Relaxed surfaces of Cd3Mg2Se5 (Cmc21)

Miller indices refer to the conventional cell with roughly a = 21.4 Å, b = 7.4 Å, c = 7.0 Å. A slab's termination, or an adsorbate's site, needn't be the most stable one. Unless it was free, the lattice is the bulk crystal's, which may come from another functional.

A (100) slab (6 Cd, 4 Mg and 10 Se atoms), relaxed in r2SCAN with the first 4 atoms held:
20
Lattice="6.9796 0 0 0 7.4291 0 0 0 22.8933" pbc="T T F"
Se 0.908 2.526 11.34
Se 4.397 4.904 11.34
Mg 3.491 2.491 11.378
Mg 0.001 4.938 11.378
Se 0.741 2.307 7.046
Se 4.231 5.122 7.046
Cd 3.166 2.87 7.668
Cd 6.656 4.559 7.668
Mg 0.018 1.226 9.245
Mg 3.507 6.203 9.245
Se 4.387 1.213 9.328
Se 0.897 6.216 9.328
Se 4.329 1.284 13.484
Se 0.839 6.145 13.484
Cd 0.042 1.27 13.564
Cd 3.532 6.159 13.564
Cd 3.175 2.889 15.215
Cd 6.665 4.54 15.215
Se 0.764 2.302 15.876
Se 4.253 5.127 15.876

A (110) slab (12 Cd, 8 Mg and 20 Se atoms), relaxed in r2SCAN:
40
Lattice="6.9796 0 0 0 11.3473 0 0 0 27.5056" pbc="T T F"
Se 4.261 11.326 7.024
Se 0.89 2.63 7.65
Cd 6.671 0.369 7.77
Mg 3.245 1.971 8.138
Se 4.276 7.119 8.402
Cd 3.628 9.601 8.91
Se 0.914 9.735 9.03
Cd 6.666 7.444 9.185
Mg 0.061 3.297 9.957
Se 4.437 3.29 9.963
Mg 3.549 5.711 10.389
Se 0.956 5.642 10.596
Se 4.391 10.53 11.349
Cd 0.079 10.57 11.433
Se 0.899 1.707 11.843
Cd 3.572 1.654 11.893
Se 4.465 6.408 12.725
Mg 0.068 6.426 12.891
Cd 3.583 8.871 13.25
Se 0.911 8.839 13.257
Se 4.401 2.509 14.248
Cd 0.093 2.476 14.256
Mg 3.558 4.921 14.615
Se 0.975 4.939 14.781
Cd 0.083 9.693 15.613
Se 4.389 9.641 15.662
Cd 3.569 0.777 16.073
Se 0.901 0.817 16.156
Se 4.446 5.705 16.909
Mg 0.059 5.637 17.117
Se 0.947 8.057 17.543
Mg 3.551 8.051 17.549
Cd 3.176 3.903 18.32
Se 4.404 1.612 18.475
Cd 0.138 1.746 18.595
Se 0.786 4.229 19.103
Mg 6.735 9.377 19.368
Cd 3.182 10.978 19.736
Se 4.38 8.717 19.855
Se 0.771 0.021 20.482

A (100) slab (6 Cd, 4 Mg and 10 Se atoms), relaxed in r2SCAN with the first 4 atoms held:
20
Lattice="6.9796 0 0 0 7.4291 0 0 0 22.9949" pbc="T T F"
Se 0.833 2.442 11.368
Cd 3.494 2.466 11.378
Cd 0.004 4.963 11.378
Se 4.323 4.987 11.368
Se 0.849 2.418 7.107
Se 4.338 5.011 7.107
Mg 3.241 2.844 7.648
Mg 6.731 4.585 7.648
Mg 0.035 1.229 9.199
Se 4.405 1.206 9.214
Se 0.916 6.223 9.214
Mg 3.525 6.2 9.199
Cd 0.045 1.267 13.643
Se 4.341 1.276 13.581
Se 0.852 6.153 13.581
Cd 3.535 6.162 13.643
Cd 3.167 2.9 15.277
Cd 6.657 4.529 15.277
Se 0.765 2.301 15.949
Se 4.255 5.128 15.949

A (510) slab (18 Cd, 12 Mg and 30 Se atoms), relaxed in r2SCAN:
60
Lattice="6.9796 0 0 0 21.4456 0 0 0 23.2087" pbc="T T F"
Se 0.768 2.154 6.943
Se 0.761 19.257 6.972
Se 0.867 6.539 7.073
Se 0.759 14.924 7.072
Se 0.859 10.743 7.201
Cd 3.128 2.169 7.853
Mg 3.189 6.483 7.876
Mg 3.201 10.718 7.924
Cd 3.129 14.955 7.94
Cd 3.12 19.272 7.882
Cd 0.138 4.335 8.273
Cd 0.137 21.441 8.299
Mg 0.106 8.608 8.355
Mg 0.108 12.843 8.414
Cd 0.137 17.117 8.37
Se 4.406 4.353 8.517
Se 4.453 8.59 8.513
Se 4.411 0.002 8.55
Se 4.46 12.802 8.651
Se 4.403 17.128 8.653
Se 0.928 8.592 10.849
Se 0.942 4.26 10.868
Se 1.01 12.955 10.883
Se 0.932 21.372 10.891
Se 1.002 17.157 10.953
Cd 3.606 4.293 11.08
Cd 3.589 8.615 11.08
Mg 3.595 12.899 11.106
Mg 3.592 17.133 11.117
Cd 3.604 21.392 11.106
Cd 0.099 2.106 12.129
Cd 0.116 6.428 12.129
Cd 0.114 10.775 12.102
Mg 0.103 15.034 12.092
Mg 0.106 19.268 12.103
Se 4.432 6.461 12.341
Se 4.422 10.795 12.317
Se 4.491 15.009 12.256
Se 4.5 19.212 12.326
Se 4.418 2.129 12.36
Se 0.913 15.039 14.555
Se 0.97 19.365 14.558
Se 0.964 2.132 14.696
Se 0.916 6.369 14.692
Se 0.922 10.719 14.658
Cd 3.626 15.05 14.839
Mg 3.598 19.324 14.795
Mg 3.596 2.113 14.854
Cd 3.628 6.387 14.935
Cd 3.627 10.726 14.909
Mg 6.691 0.003 15.285
Mg 6.678 4.238 15.332
Cd 6.609 12.894 15.327
Cd 6.619 17.212 15.269
Cd 6.618 8.553 15.356
Se 4.348 21.424 16.008
Se 4.357 4.183 16.135
Se 4.249 17.243 16.137
Se 4.251 12.91 16.237
Se 4.258 8.568 16.266

A (530) slab (30 Cd, 20 Mg and 50 Se atoms), relaxed in r2SCAN:
100
Lattice="6.9796 0 0 0 37.1431 0 0 0 23.118" pbc="T T F"
Se 4.306 24.712 7.02
Se 0.823 34.811 7.03
Se 4.393 2.449 7.1
Se 4.328 9.747 7.126
Se 0.838 12.556 7.114
Se 0.809 19.825 7.071
Se 0.918 27.445 7.141
Se 4.316 31.99 7.145
Se 4.395 17.083 7.195
Se 0.906 5.059 7.274
Mg 6.761 2.891 7.745
Cd 3.23 19.303 7.736
Cd 6.73 25.227 7.679
Mg 3.278 26.884 7.712
Cd 3.228 34.239 7.722
Mg 3.294 4.582 7.781
Cd 6.74 10.326 7.793
Cd 3.246 11.978 7.797
Mg 6.753 17.658 7.76
Cd 6.734 32.588 7.754
Cd 3.587 23.52 9.24
Cd 3.593 1.299 9.318
Cd 0.089 20.96 9.328
Se 0.905 23.502 9.298
Mg 0.103 28.526 9.296
Se 4.474 28.482 9.296
Mg 3.589 30.921 9.347
Cd 0.099 35.892 9.32
Se 0.902 1.292 9.372
Se 4.475 6.104 9.449
Mg 0.106 6.177 9.409
Se 0.916 8.635 9.44
Cd 3.607 8.64 9.399
Cd 0.109 13.658 9.391
Mg 3.586 16.091 9.401
Se 4.38 20.98 9.415
Se 0.98 30.962 9.436
Se 4.396 35.9 9.39
Se 4.403 13.639 9.467
Se 0.978 16.191 9.46
Se 4.453 17.347 11.516
Mg 3.566 19.792 11.539
Se 4.397 24.734 11.499
Cd 0.091 24.765 11.472
Se 0.905 27.309 11.455
Cd 3.582 27.268 11.491
Se 4.465 32.077 11.511
Mg 0.085 32.152 11.532
Se 0.89 34.613 11.537
Cd 3.57 34.608 11.549
Cd 0.08 2.535 11.569
Se 4.38 2.53 11.581
Mg 3.575 4.991 11.586
Se 0.975 5.066 11.607
Cd 0.092 9.875 11.627
Se 0.907 12.409 11.619
Cd 3.581 12.378 11.646
Mg 0.077 17.351 11.579
Se 0.963 19.796 11.602
Se 4.394 9.834 11.663
Se 0.906 1.243 13.728
Se 4.47 6.182 13.682
Se 0.891 16.163 13.703
Se 4.467 20.952 13.658
Mg 0.096 21.052 13.717
Se 0.913 23.504 13.651
Cd 3.599 23.486 13.727
Cd 0.117 28.503 13.719
Se 4.406 28.508 13.678
Se 0.985 31.039 13.669
Mg 3.596 30.966 13.709
Se 4.392 35.851 13.746
Cd 3.589 1.251 13.798
Mg 0.099 6.222 13.771
Mg 3.593 8.617 13.822
Se 0.984 8.661 13.822
Se 4.395 13.641 13.82
Cd 3.579 16.183 13.79
Cd 0.104 35.844 13.8
Cd 0.097 13.623 13.878
Cd 6.735 25.165 15.321
Cd 3.25 26.817 15.325
Mg 6.783 32.561 15.338
Cd 6.717 2.904 15.396
Cd 3.244 4.555 15.364
Mg 6.768 10.259 15.406
Cd 3.24 11.916 15.439
Cd 6.72 17.84 15.382
Mg 3.264 19.485 15.358
Mg 3.271 34.252 15.373
Se 4.396 32.084 15.844
Se 0.905 20.06 15.923
Se 0.826 5.153 15.973
Se 4.408 9.698 15.977
Se 4.299 17.318 16.047
Se 4.327 24.587 16.004
Se 0.838 27.396 15.992
Se 0.904 34.694 16.018
Se 4.313 2.332 16.088
Se 0.817 12.431 16.099

A (100) slab (12 Cd, 8 Mg and 20 Se atoms), relaxed in r2SCAN:
40
Lattice="6.9796 0 0 0 14.8583 0 0 0 25.102" pbc="T T F"
Se 0.804 9.717 7.048
Se 4.285 12.541 7.068
Cd 6.677 11.925 7.729
Cd 3.183 10.335 7.761
Se 4.313 1.422 9.164
Se 0.809 5.981 9.217
Cd 0.159 8.516 9.308
Cd 3.66 13.747 9.335
Se 0.931 13.582 9.387
Se 4.421 8.723 9.453
Cd 6.697 0.982 9.924
Cd 3.207 6.454 9.895
Mg 3.567 2.428 11.362
Mg 0.096 4.977 11.443
Se 1.014 9.922 11.485
Mg 0.124 12.351 11.499
Se 4.499 12.389 11.541
Se 0.975 2.521 11.623
Se 4.47 4.882 11.566
Mg 3.618 9.963 11.583
Se 4.465 1.194 13.479
Mg 0.129 8.609 13.519
Se 0.98 13.691 13.537
Se 1.009 6.183 13.561
Mg 3.614 6.222 13.603
Se 4.504 8.651 13.617
Mg 0.077 1.287 13.74
Mg 3.586 13.596 13.659
Cd 3.207 2.732 15.178
Cd 6.696 12.119 15.207
Se 0.931 9.85 15.649
Se 4.42 4.99 15.715
Cd 0.17 4.826 15.767
Cd 3.649 10.057 15.794
Se 0.823 2.292 15.938
Se 4.299 12.592 15.885
Cd 6.672 8.238 17.341
Cd 3.187 6.647 17.373
Se 0.795 6.032 18.034
Se 4.293 8.856 18.054
